Relaxed surfaces of MoN6Ti2Si2 (P63/mmc)

Miller indices refer to the conventional cell with roughly a = 2.9 Å, c = 30.1 Å. A slab's termination, or an adsorbate's site, needn't be the most stable one. Unless it was free, the lattice is the bulk crystal's, which may come from another functional.

A (0001) slab (2 Mo, 12 N, 4 Si and 4 Ti atoms, net moment 2.5 μB), relaxed in r2SCAN:
22
Lattice="2.9361 0 0 -1.468 2.5427 0 0 0 41.659" pbc="T T F"
N 1.468 0.848 7.348
Si 0 1.695 7.833
N 0 1.695 9.574
Ti 0 0 10.676
N 1.468 0.848 11.987
Mo 0 1.695 13.318
N 1.468 0.848 14.65
Ti 0 0 15.96
N 0 1.695 17.062
Si 0 1.695 18.803
N 1.468 0.848 19.286
N 0 1.695 22.373
Si 1.468 0.848 22.856
N 1.468 0.848 24.597
Ti 0 0 25.699
N 0 1.695 27.009
Mo 1.468 0.848 28.341
N 0 1.695 29.672
Ti 0 0 30.983
N 1.468 0.848 32.085
Si 1.468 0.848 33.825
N 0 1.695 34.311
